Relaxed crystal structures

CuTe2 (Pnnm), relaxed in r2SCAN+rVV10:
{"group": "Pnnm", "cell": {"a": 5.515, "b": 6.675, "c": 4.003}, "sites": [["Cu", "2a", 0, 0, 0], ["Te", "4g", 0.1977, 0.3735, 0]]}

RhTe2 (Pnnm), relaxed in r2SCAN+rVV10:
{"group": "Pnnm", "cell": {"a": 5.446, "b": 6.44, "c": 4.075}, "sites": [["Rh", "2a", 0, 0, 0], ["Te", "4g", 0.2214, 0.3669, 0]]}
